Relaxed point defects in Zr5SiAl2 (Cmcm)

Each is one defect in a periodic cell, named by the atoms that it adds and removes. Nearby atoms may have rearranged, and its site needn't be the most stable one. Unless it was free, the lattice is the bulk crystal's, which may come from another functional.

One interstitial He atom (Al4HeSi2Zr10), relaxed in r2SCAN with the lattice free:
17
Lattice="0.0001 -0.0001 5.6813 7.099 4.1154 0.0001 -14.1979 0.0003 -0.0001" pbc="T T T"
Si -7.1 0.897 1.313
Al -11.407 1.517 1.313
Al -2.794 1.517 1.313
Zr -0.001 2.053 1.313
Zr -8.837 3.004 1.313
Zr -5.363 3.004 1.313
Zr -2.295 4.032 2.733
Zr 2.293 4.032 2.733
Zr -12.429 0.973 4.154
Zr -1.772 0.973 4.154
Zr -7.1 1.83 4.154
Al -9.866 2.449 4.154
Al -4.335 2.449 4.154
Si -0.001 3.034 4.154
He -7.1 3.964 4.154
Zr -2.295 4.032 5.575
Zr 2.293 4.032 5.575
